Relaxed point defects in Na2PbC4O8 (C2/c)

Each is one defect in a periodic cell, named by the atoms that it adds and removes. Nearby atoms may have rearranged, and its site needn't be the most stable one. Unless it was free, the lattice is the bulk crystal's, which may come from another functional.

Pb in place of one Na atom (C24Na11O48Pb7, charge +2, atomic moments summing to 0.9 μB), loosely relaxed in r2SCAN:
90
Lattice="-5.2204 8.3346 0.1451 -5.2204 -8.3346 0.1451 -4.6294 0 12.9345" pbc="T T T"
Na -3.481 -2.685 0.705
Na -3.472 2.895 0.704
Pb -8.637 0.07 0.837
O -5.592 -1.498 0.922
O -5.575 -7.188 1.02
O -5.585 3.864 1.097
O -8.444 -3.12 1.429
O -3.134 -0.433 1.388
O -8.369 2.352 1.544
C -5.565 -6.051 1.594
C -5.524 -0.436 1.564
C -5.61 4.988 1.653
C -4.237 5.706 1.818
O -6.586 -5.413 1.929
C -4.181 -5.387 1.855
C -4.114 0.185 1.878
O -6.518 0.247 1.982
O -6.636 5.619 2.028
O -4.167 -4.296 2.461
O -9.485 -1.49 2.553
O -4.081 1.239 2.556
Pb -6.369 -3.444 3.501
Pb -6.488 7.64 3.479
Pb -6.284 2.192 3.573
O -3.426 -1.554 4.169
O -8.592 -4.283 4.313
O -8.559 1.267 4.252
O -6.171 -5.417 4.808
C -3.398 -2.656 4.789
C -8.576 -5.378 4.94
C -8.572 0.17 4.885
O -6.158 0.177 4.872
O -6.206 5.719 4.896
C -7.202 -6.073 5.149
C -7.191 -0.504 5.148
O -4.407 -3.27 5.228
C -7.227 5.03 5.187
O -9.593 -0.412 5.333
O -4.366 2.379 5.284
O -7.181 -1.667 5.625
O -7.198 -7.221 5.656
O -7.202 3.868 5.669
Na -4.07 0.086 5.903
Na -9.293 2.813 6.043
Na -9.293 -2.658 6.053
Na -5.769 -2.87 7.217
Na -11.003 -0.09 7.326
Na -5.771 2.702 7.261
O -7.863 -3.893 7.531
O -7.88 7.187 7.497
O -7.868 1.668 7.584
O -5.464 0.423 7.833
O -10.685 -2.348 7.999
O -10.683 3.186 7.958
C -7.863 6.06 8.048
C -7.853 -5.027 8.068
C -7.858 0.501 8.054
O -8.886 -0.189 8.319
C -6.477 -0.17 8.294
C -6.48 5.399 8.311
O -8.89 -5.664 8.431
C -11.699 2.608 8.427
O -8.887 5.394 8.387
O -6.47 -1.275 8.906
O -6.472 4.302 8.939
O -11.704 1.499 9.031
Pb -8.722 -7.66 9.732
Pb -8.685 -2.118 9.766
Pb -8.649 3.421 9.754
O -5.694 1.52 10.553
O -10.905 4.307 10.709
O -10.909 -1.267 10.766
O -8.466 -0.145 11.179
C -5.677 2.594 11.216
C -10.859 -0.162 11.349
O -8.498 5.454 11.301
O -8.486 -5.823 11.391
C -10.935 5.385 11.353
C -9.472 0.498 11.586
C -9.535 6.07 11.611
C -9.504 -5.12 11.679
O -6.717 -2.388 11.709
O -6.691 3.181 11.684
O -11.858 0.478 11.816
O -9.475 -4.003 12.249
O -9.454 1.589 12.205
O -9.62 7.212 12.162
Na -6.463 -0.059 12.278
Na -11.554 -2.932 12.425
Na -11.521 2.753 12.411

Pb in place of one Na atom (C24Na11O48Pb7, charge -2, atomic moments summing to 0.6 μB), loosely relaxed in r2SCAN:
90
Lattice="-5.2204 8.3346 0.1451 -5.2204 -8.3346 0.1451 -4.6294 0 12.9345" pbc="T T T"
Na -3.485 -2.697 0.748
Na -3.505 2.873 0.748
Pb -8.665 -0.06 0.913
O -5.606 -7.349 1.106
O -5.632 -1.691 1.119
O -5.627 3.829 1.113
O -3.145 -0.46 1.332
C -5.545 -6.112 1.547
O -8.381 -3.215 1.516
O -8.38 2.226 1.539
C -5.508 -0.508 1.587
C -5.546 5.019 1.618
C -4.259 -5.481 1.754
C -4.193 0.132 1.775
O -6.627 -5.463 1.853
C -4.258 5.627 1.856
O -6.627 5.691 1.931
O -6.543 0.181 2.012
O -4.214 -4.298 2.261
O -4.158 1.276 2.37
O -9.434 -1.568 2.676
Pb -6.413 -3.521 3.166
Pb -6.445 7.62 3.249
Pb -6.281 2.172 3.293
O -3.395 -1.536 4.191
O -8.58 -4.309 4.318
O -8.545 1.283 4.297
O -6.156 -5.467 4.769
C -3.373 -2.636 4.81
O -6.176 5.689 4.849
O -6.13 0.205 4.877
C -8.558 -5.397 4.952
C -8.539 0.202 4.951
C -7.18 -6.083 5.169
C -7.154 -0.458 5.207
C -7.2 5.045 5.208
O -4.375 -3.227 5.286
O -4.343 2.375 5.324
O -9.545 -0.358 5.461
O -7.184 -7.184 5.78
O -7.147 -1.577 5.78
O -7.192 3.935 5.802
Na -9.256 -2.657 5.945
Na -4.043 0.083 5.872
Na -9.294 2.844 5.99
Na -5.77 -2.877 7.162
Na -5.769 2.671 7.185
Na -10.999 -0.121 7.303
O -7.867 -3.922 7.448
O -7.871 1.616 7.532
O -7.893 7.159 7.508
O -5.472 0.415 7.886
O -10.695 3.189 7.931
O -10.703 -2.367 7.98
C -7.865 -5.022 8.05
C -7.872 0.491 8.092
C -7.879 6.038 8.074
C -6.488 -0.187 8.331
C -6.489 5.375 8.308
C -11.71 2.606 8.391
O -8.901 5.393 8.444
O -8.896 -5.618 8.486
O -8.906 -0.141 8.454
O -6.485 -1.3 8.923
O -6.469 4.278 8.932
O -11.711 1.485 8.969
Pb -8.661 -7.597 9.883
Pb -8.736 -2.106 9.936
Pb -8.657 3.383 9.9
O -5.667 1.528 10.714
O -10.913 4.194 10.759
O -10.87 -1.252 10.889
O -8.426 -0.171 11.312
C -10.931 5.312 11.35
O -8.524 5.404 11.28
C -10.885 -5.683 11.447
O -8.487 -5.721 11.425
C -10.801 -0.079 11.393
C -9.592 6.049 11.491
C -9.456 0.54 11.614
C -9.523 -5.022 11.693
O -6.727 -2.462 11.692
O -11.835 0.591 11.732
O -6.698 3.266 11.696
O -9.657 7.274 11.786
O -9.385 1.749 12.009
O -9.503 -3.821 12.083
Na -6.428 -0.118 12.367
Na -11.617 -2.871 12.526
Na -11.553 2.737 12.525

Pb in place of one Na atom (C24Na11O48Pb7, charge -4, atomic moments summing to 0.7 μB), loosely relaxed in r2SCAN:
90
Lattice="-5.2204 8.3346 0.1451 -5.2204 -8.3346 0.1451 -4.6294 0 12.9345" pbc="T T T"
Na -3.508 -2.638 0.721
Na -3.526 2.839 0.729
Pb -8.628 -0.047 0.878
O -5.61 -7.437 1.088
O -5.644 3.835 1.115
O -5.657 -1.657 1.173
C -5.558 -6.133 1.374
O -3.138 -0.436 1.41
O -8.393 2.201 1.446
O -8.389 -3.259 1.542
C -4.299 -5.502 1.585
C -5.547 5.037 1.612
C -5.497 -0.467 1.654
O -6.655 -5.512 1.768
C -4.217 0.151 1.845
C -4.259 5.611 1.881
O -6.628 5.73 1.903
O -6.558 0.249 2.023
O -4.248 -4.305 2.085
O -4.157 1.32 2.435
O -9.421 -1.594 2.714
Pb -6.374 -3.577 3.041
Pb -6.281 2.194 3.234
Pb -6.453 7.694 3.188
O -3.381 -1.518 4.233
O -8.579 -4.318 4.338
O -8.543 1.303 4.312
O -6.154 -5.508 4.748
O -6.165 5.681 4.831
O -6.119 0.206 4.858
C -8.556 -5.405 4.969
C -8.528 0.221 4.96
C -8.575 5.708 4.976
C -7.181 -6.107 5.163
C -7.142 -0.447 5.202
C -7.183 5.045 5.209
O -4.353 -3.224 5.311
O -4.336 2.375 5.361
O -9.528 -0.337 5.482
O -7.192 -7.208 5.776
O -7.136 -1.56 5.787
O -7.179 3.936 5.808
Na -9.246 -2.641 5.938
Na -4.052 0.084 5.91
Na -9.283 2.846 6.008
Na -5.752 -2.863 7.183
Na -5.774 2.674 7.214
Na -11.011 -0.128 7.323
O -7.859 -3.903 7.393
O -7.877 1.609 7.513
O -7.903 7.135 7.49
O -10.719 -2.391 7.915
O -5.495 0.408 7.852
O -10.703 3.195 7.867
C -7.865 -4.989 8.021
C -7.889 0.48 8.078
C -7.886 6.026 8.089
C -6.494 -5.707 8.206
C -6.503 -0.198 8.315
C -6.491 5.363 8.285
O -8.923 -0.149 8.424
O -8.899 -5.564 8.468
O -8.894 5.39 8.495
O -6.49 -1.308 8.904
O -11.723 1.508 8.93
O -6.449 4.267 8.911
Pb -8.668 -7.494 10.02
Pb -8.829 -2.174 10.052
Pb -8.556 3.291 10.075
O -10.908 -1.288 10.848
O -10.891 4.16 10.767
O -5.633 1.526 10.905
O -8.445 -0.225 11.289
C -10.8 -0.079 11.345
C -10.919 5.28 11.349
O -8.514 5.357 11.349
O -8.453 -5.665 11.459
C -9.583 6.017 11.502
C -10.824 -5.637 11.592
C -9.508 0.5 11.565
O -6.711 -2.482 11.684
O -11.873 0.585 11.697
C -9.529 -5 11.826
O -6.697 3.324 11.753
O -9.65 7.246 11.757
O -9.385 1.733 11.981
O -9.472 -3.728 12.089
Na -6.458 -0.131 12.344
Na -11.572 -2.832 12.541
Na -11.548 2.71 12.515

Pb in place of one C atom (C23Na12O48Pb7, charge -2), loosely relaxed in r2SCAN:
90
Lattice="-5.2204 8.3346 0.1451 -5.2204 -8.3346 0.1451 -4.6294 0 12.9345" pbc="T T T"
Na -3.542 2.966 0.625
Na -3.459 -2.7 0.688
Na -8.6 0.019 0.784
O -5.567 -1.59 1.019
O -5.464 4.1 1.046
O -8.466 -2.629 1.465
O -8.072 2.477 1.513
C -5.564 -0.483 1.612
O -3.177 -0.512 1.562
C -5.578 5.202 1.638
Pb -5.872 -6.541 1.849
O -6.903 -4.708 1.807
C -4.183 0.159 1.9
C -9.528 -2.273 2.005
O -6.592 0.154 1.983
C -9.127 3.024 2.019
O -6.666 5.71 2.034
O -4.17 1.299 2.449
O -3.874 -4.23 2.536
O -9.655 -1.199 2.673
Pb -6.406 -3.345 3.341
Pb -6.393 2.159 3.385
Pb -6.584 7.573 3.619
O -8.573 1.276 4.333
O -3.509 -1.642 4.388
O -8.576 -4.151 4.458
O -6.18 -5.422 4.72
O -6.162 0.163 4.853
C -8.58 -5.298 4.988
C -8.568 0.199 4.992
O -6.227 5.539 4.956
C -8.659 5.585 5.14
C -7.208 -6.011 5.16
C -7.184 -0.452 5.28
O -4.372 2.431 5.281
C -7.263 4.9 5.3
O -4.407 -3.336 5.529
O -9.582 -0.359 5.491
O -7.21 -7.123 5.75
O -7.253 3.754 5.816
Na -4.074 0.118 5.944
O -7.171 -1.51 5.953
Na -9.261 -2.627 6.112
Na -9.352 2.755 6.089
Na -5.806 2.599 7.292
Na -5.717 -2.889 7.39
Na -11.003 -0.022 7.42
O -7.882 1.499 7.462
O -7.866 7.185 7.492
O -7.856 -3.873 7.644
O -5.495 0.275 7.797
O -10.713 3.111 7.904
O -10.653 -2.266 7.955
C -7.859 -5.058 8.074
C -7.873 0.418 8.101
C -7.825 6.088 8.11
O -8.899 -5.744 8.28
C -6.42 5.453 8.295
C -6.493 -0.232 8.372
C -11.712 2.578 8.444
O -8.898 -0.194 8.517
O -8.802 5.44 8.564
O -6.33 4.35 8.901
O -6.465 -1.246 9.131
O -11.726 1.487 9.078
Pb -8.838 -7.596 9.885
Pb -8.776 -2.251 9.907
Pb -8.25 3.271 10.002
O -5.696 1.69 10.236
O -10.965 -1.293 10.72
O -10.727 4.08 10.794
O -8.441 -5.565 11.105
O -8.538 -0.314 11.396
C -10.942 -0.229 11.394
C -10.782 5.184 11.387
O -8.368 5.252 11.403
C -10.794 -5.937 11.575
C -9.517 -5.032 11.551
Na -6.316 -0.277 11.597
O -6.61 -2.589 11.679
C -9.55 0.388 11.698
O -6.706 3.112 11.721
C -9.425 5.899 11.654
O -11.936 0.38 11.867
O -9.531 -3.86 12.029
O -9.469 7.057 12.137
O -9.51 1.517 12.241
Na -11.6 2.666 12.423
O -10.464 -6.872 12.591
Na -11.564 -3.155 12.813

Pb in place of one C atom (C23Na12O48Pb7, charge -1, atomic moments summing to 0.7 μB), loosely relaxed in r2SCAN:
90
Lattice="-5.2204 8.3346 0.1451 -5.2204 -8.3346 0.1451 -4.6294 0 12.9345" pbc="T T T"
Na -3.578 3.116 0.546
Na -3.429 -2.565 0.576
Na -8.566 -0.064 0.794
O -5.508 -1.584 1.082
O -5.574 4.074 1.06
O -8.142 2.4 1.385
O -8.536 -2.722 1.488
O -3.109 -0.383 1.477
C -5.509 -0.465 1.65
C -5.665 5.172 1.662
Pb -5.935 -6.551 1.849
O -6.882 -4.696 1.779
C -4.13 0.216 1.895
C -9.6 -2.311 1.996
O -6.544 0.156 2.033
C -9.014 3.049 1.981
O -6.734 5.678 2.109
O -3.858 -4.245 2.482
O -4.125 1.332 2.497
O -9.706 -1.211 2.62
Pb -6.563 -3.326 3.345
Pb -6.3 2.095 3.49
Pb -6.568 7.517 3.699
O -8.577 1.271 4.314
O -8.66 -4.185 4.425
O -3.505 -1.636 4.357
O -6.232 -5.401 4.7
O -6.158 0.18 4.891
C -8.624 -5.322 4.98
C -8.576 0.196 4.976
O -6.237 5.573 4.996
C -8.677 5.591 5.118
C -7.239 -6.006 5.165
C -7.19 -0.444 5.288
O -4.408 2.381 5.262
C -7.277 4.916 5.313
O -9.595 -0.379 5.449
O -4.438 -3.335 5.467
O -7.217 -7.112 5.762
O -7.261 3.767 5.811
O -7.182 -1.512 5.94
Na -4.064 0.103 5.995
Na -9.367 2.76 6.08
Na -9.261 -2.63 6.157
Na -5.709 -2.91 7.416
Na -5.823 2.596 7.354
Na -10.994 -0.006 7.467
O -7.893 1.482 7.451
O -7.857 7.178 7.485
O -7.852 -3.898 7.602
O -5.496 0.281 7.813
O -10.705 3.098 7.904
O -10.644 -2.256 7.988
C -7.852 -5.074 8.06
C -7.878 0.408 8.101
C -7.816 6.084 8.111
O -8.889 -5.765 8.265
C -6.412 5.455 8.314
C -6.494 -0.233 8.377
O -8.9 -0.203 8.525
C -11.702 2.574 8.454
O -8.797 5.436 8.555
O -6.324 4.348 8.913
O -6.47 -1.251 9.129
O -11.715 1.503 9.121
Pb -8.808 -7.592 9.88
Pb -8.771 -2.243 9.905
Pb -8.249 3.311 9.997
O -5.682 1.69 10.246
O -10.734 4.117 10.734
O -10.938 -1.335 10.79
O -8.426 -5.584 11.1
O -8.512 -0.322 11.405
C -10.913 -0.248 11.427
C -10.778 5.203 11.361
O -8.372 5.234 11.436
C -10.794 -5.92 11.566
C -9.487 -5.056 11.581
Na -6.285 -0.265 11.555
O -6.601 -2.571 11.665
C -9.521 0.387 11.698
O -6.695 3.145 11.689
C -9.422 5.901 11.663
O -11.91 0.362 11.894
O -9.478 -3.903 12.103
O -9.481 1.529 12.217
O -9.455 7.057 12.153
Na -11.566 2.649 12.311
O -10.482 -6.849 12.631
Na -11.524 -3.104 12.761

Pb in place of one O atom (C24Na12O47Pb7, charge +2), loosely relaxed in r2SCAN:
90
Lattice="-5.2204 8.3346 0.1451 -5.2204 -8.3346 0.1451 -4.6294 0 12.9345" pbc="T T T"
Pb -7.421 2.704 0.563
Na -3.58 -2.381 0.652
Na -3.366 2.862 0.834
Na -8.641 -0.269 0.86
O -5.207 -7.045 1.037
O -5.75 -1.339 1.092
O -3.242 -0.24 1.418
O -5.478 3.816 1.445
O -8.395 -3.151 1.582
C -5.652 -0.193 1.579
C -5.349 -5.964 1.672
O -6.647 0.597 1.792
C -5.542 5.043 1.778
C -4.234 0.346 1.932
O -6.607 5.686 1.942
O -6.443 -5.413 1.987
C -4.027 -5.197 1.996
C -9.398 -2.589 2.099
O -4.119 -4.169 2.665
O -9.396 -1.49 2.716
O -4.183 1.366 2.67
Pb -6.43 -3.409 3.521
Pb -6.417 7.747 3.475
Pb -6.277 2.217 3.811
O -3.401 -1.48 4.169
O -8.654 -4.293 4.362
O -8.57 1.34 4.389
O -6.206 -5.399 4.823
C -3.399 -2.563 4.819
O -6.174 0.132 4.84
O -6.21 5.747 4.844
C -8.604 -5.382 4.986
C -8.593 0.216 4.965
C -7.227 -6.072 5.145
C -7.226 -0.494 5.193
C -7.237 5.109 5.214
O -4.412 -3.145 5.293
O -9.618 -0.373 5.396
O -4.378 2.366 5.373
O -7.211 -7.243 5.601
O -7.228 -1.628 5.723
O -7.214 3.978 5.771
Na -4.08 0.063 5.881
Na -9.332 -2.647 6.032
Na -9.329 2.9 6.059
Na -5.799 -2.886 7.264
Na -10.999 -0.095 7.295
Na -5.854 2.745 7.303
O -7.973 -3.899 7.501
O -7.907 7.192 7.507
O -7.941 1.648 7.566
O -5.532 0.453 7.808
O -10.811 3.124 7.85
C -7.98 -5.052 7.998
O -10.693 -2.311 8.002
C -6.619 -5.783 8.119
C -7.917 0.515 8.106
C -7.869 6.073 8.075
C -6.529 -0.153 8.301
C -6.473 5.441 8.337
O -9 -5.675 8.412
O -8.884 5.408 8.442
O -8.929 -0.142 8.495
O -11.87 1.409 8.836
O -6.473 -1.246 8.924
O -6.436 4.358 8.998
Pb -8.888 -7.772 9.674
Pb -8.658 -2.166 9.793
Pb -8.512 3.522 9.868
O -5.724 1.544 10.584
O -10.889 4.386 10.572
Na -11.356 2.27 10.784
O -10.81 -1.488 10.893
O -8.474 -5.793 11.202
C -5.654 2.608 11.26
C -10.845 -0.341 11.41
O -8.433 -0.299 11.396
C -10.892 5.38 11.352
O -8.473 5.361 11.389
C -9.469 0.377 11.641
C -9.458 -5.146 11.68
C -9.519 6.023 11.669
O -6.684 -2.458 11.763
O -11.893 0.267 11.776
O -6.636 3.214 11.765
O -9.491 1.559 12.087
O -9.529 7.153 12.213
O -9.359 -4.119 12.399
Na -6.325 -0.062 12.409
Na -11.566 -2.935 12.609

Pb in place of one O atom (C24Na12O47Pb7, charge -2), loosely relaxed in r2SCAN:
90
Lattice="-5.2204 8.3346 0.1451 -5.2204 -8.3346 0.1451 -4.6294 0 12.9345" pbc="T T T"
Na -8.618 0.168 0.745
Na -3.434 2.906 0.774
O -5.488 -7.111 0.872
Na -3.395 -2.693 0.934
O -5.495 -1.667 1.182
O -5.507 3.904 1.169
O -3.105 -0.368 1.313
C -5.492 -6.042 1.529
O -8.318 2.382 1.525
O -8.338 -3.223 1.629
C -5.492 -0.475 1.56
C -5.517 5.05 1.717
O -6.521 0.243 1.777
C -4.125 0.205 1.775
O -6.528 -5.414 1.884
C -4.116 -5.416 1.894
C -9.354 -2.565 1.998
O -6.543 5.646 2.125
O -9.356 -1.384 2.425
O -4.113 1.311 2.393
O -4.108 -4.404 2.645
Pb -6.276 2.112 3.336
Pb -6.476 7.994 3.525
Pb -6.382 -3.741 3.648
O -3.401 -1.534 4.054
O -8.503 1.239 4.232
O -8.552 -4.394 4.618
O -6.171 -5.732 4.733
O -6.12 0.044 4.686
C -3.352 -2.568 4.774
C -8.515 0.135 4.84
O -6.19 5.949 5.044
C -8.562 -5.56 5.144
C -7.149 -0.546 5.119
C -7.176 5.177 5.23
O -4.34 -3.139 5.312
O -9.539 -0.451 5.278
O -4.42 2.17 5.276
O -7.301 -7.598 5.445
C -7.192 -6.22 5.537
O -7.12 4.008 5.69
O -7.15 -1.611 5.786
Na -4.128 -0.038 5.906
Na -9.291 2.866 5.872
Na -9.244 -2.664 6.141
C -6.92 -5.735 7.046
Na -11.159 -0.434 6.967
Na -5.936 2.641 7.162
O -5.762 -5.058 7.251
Na -5.806 -2.836 7.384
O -8.045 1.528 7.42
O -8.012 7.044 7.584
C -8.076 -5.034 7.72
O -8.003 -3.768 7.811
O -5.614 0.402 7.765
C -8.002 0.398 7.972
O -10.779 -2.402 8.051
O -9.072 -5.699 8.193
C -7.95 5.943 8.19
O -9.004 -0.325 8.251
C -6.598 -0.184 8.293
C -6.538 5.319 8.394
O -8.945 5.292 8.617
O -6.529 -1.222 9.005
O -6.469 4.212 9.001
Pb -11.119 1.794 9.294
Pb -8.808 -7.532 9.774
Pb -8.715 -2.13 10.017
Pb -8.532 3.369 10.185
O -5.723 1.705 10.582
O -10.81 4.336 10.903
O -10.791 -1.352 10.971
O -8.349 -0.105 11.234
O -8.455 -5.727 11.379
C -10.731 -0.098 11.36
C -10.839 -5.605 11.456
C -10.814 5.436 11.524
O -8.406 5.444 11.499
C -9.437 0.546 11.551
O -11.816 0.576 11.635
C -9.445 6.143 11.691
C -9.445 -5.033 11.753
O -6.601 3.325 11.843
O -6.598 -2.345 11.893
O -9.45 7.352 12.033
O -9.372 1.729 12.106
Na -6.353 -0.043 12.324
O -9.382 -3.939 12.371
Na -11.514 2.699 12.591
Na -11.489 -2.812 12.685

Pb in place of one O atom (C24Na12O47Pb7, charge +3, atomic moments summing to 0.7 μB), loosely relaxed in r2SCAN:
90
Lattice="-5.2204 8.3346 0.1451 -5.2204 -8.3346 0.1451 -4.6294 0 12.9345" pbc="T T T"
Pb -7.209 2.478 0.412
Na -3.492 -2.414 0.626
Na -3.329 2.86 0.807
Na -8.634 -0.35 0.949
O -5.204 -7.143 1.035
O -5.671 -1.421 1.159
O -5.42 3.827 1.227
O -3.191 -0.246 1.409
C -5.377 -6.064 1.63
O -8.347 -3.189 1.648
C -5.59 -0.266 1.62
C -5.517 5.005 1.704
O -6.602 0.51 1.824
O -6.41 -5.439 1.927
C -4.186 0.326 1.931
O -6.587 5.615 1.928
C -4.027 -5.292 2.033
C -9.378 -2.645 2.133
O -4.147 1.369 2.64
O -3.967 -4.287 2.661
O -9.399 -1.569 2.787
Pb -6.433 7.692 3.459
Pb -6.477 -3.348 3.603
Pb -6.251 2.247 3.797
O -3.433 -1.529 4.134
O -8.633 -4.249 4.433
O -8.545 1.362 4.356
O -6.209 -5.432 4.758
C -3.422 -2.592 4.813
O -6.167 0.133 4.808
C -8.582 0.238 4.938
O -6.232 5.749 4.885
C -8.598 -5.373 5
C -7.232 -6.099 5.088
C -7.225 -0.499 5.114
C -7.258 5.092 5.226
O -4.436 -3.175 5.289
O -9.603 -0.325 5.402
O -4.375 2.371 5.37
O -7.234 -7.285 5.494
O -7.241 -1.68 5.551
O -7.236 3.949 5.758
Na -4.09 0.048 5.856
Na -9.361 -2.599 6.05
Na -9.354 2.881 6.07
Na -11.05 -0.105 7.226
Na -5.8 -2.875 7.273
Na -5.902 2.785 7.321
O -7.969 7.149 7.465
O -8.031 -3.796 7.586
O -7.975 1.71 7.595
O -5.574 0.489 7.784
O -10.914 3.137 7.8
C -6.74 -5.765 8.027
C -8.071 -4.977 8.018
O -10.723 -2.249 8.057
C -7.959 0.567 8.11
C -7.906 6.063 8.086
C -6.574 -0.12 8.269
C -6.496 5.482 8.385
O -9.085 -5.578 8.469
O -8.973 -0.083 8.506
O -8.903 5.391 8.492
O -12.024 1.386 8.656
O -6.523 -1.232 8.86
O -6.432 4.418 9.073
Pb -8.936 -7.751 9.625
Pb -8.678 -2.116 9.771
Pb -8.465 3.536 9.936
Na -11.305 2.222 10.543
O -5.683 1.57 10.571
O -10.878 4.311 10.769
O -10.828 -1.414 11
O -8.399 -5.81 11.228
C -10.809 -5.716 11.412
O -8.466 -0.103 11.416
C -10.878 5.401 11.408
O -8.449 5.364 11.449
C -10.87 -0.272 11.502
C -9.382 -5.155 11.707
O -6.672 -2.342 11.707
C -9.521 0.482 11.73
C -9.494 6.04 11.706
O -11.929 0.348 11.85
O -6.566 3.221 11.786
O -9.606 1.657 12.233
O -9.499 7.178 12.229
Na -6.313 -0.045 12.372
O -9.284 -4.15 12.452
Na -11.508 -2.957 12.667

Pb in place of one O atom (C24Na12O47Pb7, charge +1, atomic moments summing to 0.6 μB), loosely relaxed in r2SCAN:
90
Lattice="-5.2204 8.3346 0.1451 -5.2204 -8.3346 0.1451 -4.6294 0 12.9345" pbc="T T T"
Na -3.586 -2.46 0.703
Pb -7.621 2.771 0.698
O -5.009 -6.795 0.936
Na -8.647 -0.219 0.86
Na -3.362 2.872 0.861
O -5.681 -1.451 1.042
O -5.53 3.875 1.34
O -3.221 -0.27 1.38
C -5.208 -5.74 1.639
O -8.403 -3.139 1.56
C -5.633 -0.328 1.601
C -5.56 5.081 1.734
C -4.23 0.292 1.889
O -6.648 0.369 1.93
O -6.61 5.741 1.935
O -6.378 -5.306 1.952
C -4.013 -4.942 2.014
C -9.405 -2.577 2.075
O -4.204 1.35 2.575
O -9.4 -1.482 2.703
O -4.152 -3.915 2.776
Pb -6.402 -3.403 3.468
Pb -6.394 7.745 3.492
Pb -6.313 2.139 3.74
O -8.685 -4.333 4.303
O -3.346 -1.407 4.266
O -8.585 1.315 4.451
O -6.187 5.713 4.795
C -8.618 -5.407 4.947
O -6.211 -5.364 4.852
C -3.365 -2.511 4.886
O -6.182 0.122 4.91
C -8.601 0.188 5.014
C -7.223 -6.052 5.167
C -7.222 5.101 5.195
C -7.232 -0.498 5.28
O -4.387 2.32 5.32
O -4.373 -3.042 5.415
O -9.633 -0.418 5.415
O -7.184 -7.203 5.674
O -7.211 3.962 5.736
O -7.233 -1.601 5.867
Na -4.065 0.077 5.945
Na -9.313 -2.696 6.008
Na -9.327 2.939 6.038
Na -5.846 2.703 7.245
Na -5.799 -2.882 7.289
Na -10.982 -0.111 7.335
O -7.943 -3.969 7.452
O -7.941 1.62 7.577
O -7.869 7.218 7.589
O -5.53 0.439 7.844
O -10.694 -2.385 7.943
O -10.752 3.137 7.899
C -7.933 -5.116 7.958
C -7.916 0.488 8.124
C -7.855 6.08 8.12
C -6.551 -5.787 8.172
O -8.955 -5.777 8.303
C -6.525 -0.165 8.344
C -6.474 5.392 8.306
O -8.925 -0.176 8.497
O -8.88 5.443 8.504
O -11.782 1.437 8.941
O -6.453 4.291 8.939
O -6.465 -1.245 8.988
Pb -8.872 -7.765 9.711
Pb -8.648 -2.224 9.838
Pb -8.556 3.489 9.866
O -5.739 1.475 10.626
O -10.891 4.387 10.571
O -10.837 -1.515 10.789
Na -11.444 2.294 10.956
O -8.524 -5.704 11.074
C -5.691 2.576 11.247
C -10.877 -0.384 11.345
O -8.464 -0.356 11.375
C -10.898 5.377 11.356
O -8.484 5.356 11.396
C -9.531 -5.076 11.537
C -9.504 0.331 11.593
O -11.928 0.194 11.738
C -9.526 6.013 11.69
O -6.693 -2.455 11.755
O -6.686 3.162 11.754
O -9.519 1.516 12.015
O -9.474 -3.969 12.126
O -9.54 7.135 12.254
Na -6.361 -0.082 12.382
Na -11.581 -2.944 12.578

Pb in place of one O atom (C24Na12O47Pb7, charge -1, atomic moments summing to 0.6 μB), relaxed in r2SCAN:
90
Lattice="-5.2204 8.3346 0.1451 -5.2204 -8.3346 0.1451 -4.6294 0 12.9345" pbc="T T T"
O -5.488 -7.109 0.842
Na -8.632 0.132 0.763
Na -3.437 2.892 0.819
Na -3.397 -2.699 0.96
O -5.49 -1.663 1.176
O -5.51 3.906 1.169
O -3.102 -0.371 1.34
C -5.493 -6.05 1.517
O -8.321 2.378 1.495
O -8.338 -3.223 1.632
C -5.49 -0.478 1.575
C -5.518 5.054 1.713
O -6.519 0.241 1.779
C -4.12 0.198 1.811
O -6.529 -5.433 1.89
C -4.116 -5.426 1.877
C -9.355 -2.566 2.003
O -6.541 5.661 2.11
O -9.357 -1.387 2.434
O -4.107 1.295 2.442
O -4.106 -4.42 2.636
Pb -6.285 2.119 3.334
Pb -6.481 7.995 3.509
Pb -6.386 -3.731 3.623
O -3.396 -1.522 4.046
O -8.507 1.242 4.223
O -8.558 -4.39 4.607
O -6.117 0.062 4.69
O -6.175 -5.709 4.752
C -3.353 -2.554 4.768
C -8.513 0.144 4.842
C -7.144 -0.529 5.125
O -6.192 5.97 5.06
C -8.567 -5.543 5.157
C -7.178 5.194 5.235
O -4.345 -3.119 5.306
O -9.533 -0.439 5.292
O -4.421 2.193 5.31
O -7.299 -7.58 5.463
C -7.193 -6.205 5.546
O -7.121 4.026 5.698
O -7.145 -1.587 5.804
Na -9.28 2.898 5.805
Na -4.133 -0.031 5.886
Na -9.227 -2.672 6.089
Na -11.193 -0.532 6.867
C -6.918 -5.71 7.057
Na -5.915 2.659 7.144
O -5.734 -5.06 7.256
Na -5.785 -2.814 7.341
O -8.065 1.602 7.452
O -8.015 7.041 7.605
C -8.059 -5.01 7.749
O -7.991 -3.743 7.816
O -5.652 0.433 7.805
C -8.045 0.476 8.005
O -10.764 -2.383 8.082
O -9.041 -5.679 8.241
C -7.943 5.94 8.206
O -9.075 -0.193 8.34
C -6.652 -0.158 8.299
C -6.522 5.332 8.419
O -8.932 5.278 8.633
O -6.605 -1.217 8.978
O -6.443 4.235 9.042
Pb -10.96 1.725 9.126
Pb -8.856 -7.581 9.75
Pb -8.73 -2.154 10.002
Pb -8.469 3.403 10.203
O -5.698 1.639 10.618
O -10.785 4.263 10.88
O -10.829 -1.335 10.982
O -8.425 -5.674 11.224
O -8.39 -0.133 11.286
C -10.776 -0.112 11.406
C -10.813 -5.65 11.465
C -10.811 5.38 11.475
O -8.397 5.425 11.504
C -9.452 0.524 11.623
O -11.843 0.59 11.62
C -9.413 -5.035 11.69
C -9.451 6.112 11.657
O -6.607 -2.396 11.813
O -6.565 3.28 11.861
O -9.476 7.327 11.972
O -9.39 1.697 12.159
O -9.359 -3.958 12.33
Na -6.366 -0.087 12.359
Na -11.517 2.698 12.603
Na -11.485 -2.845 12.723
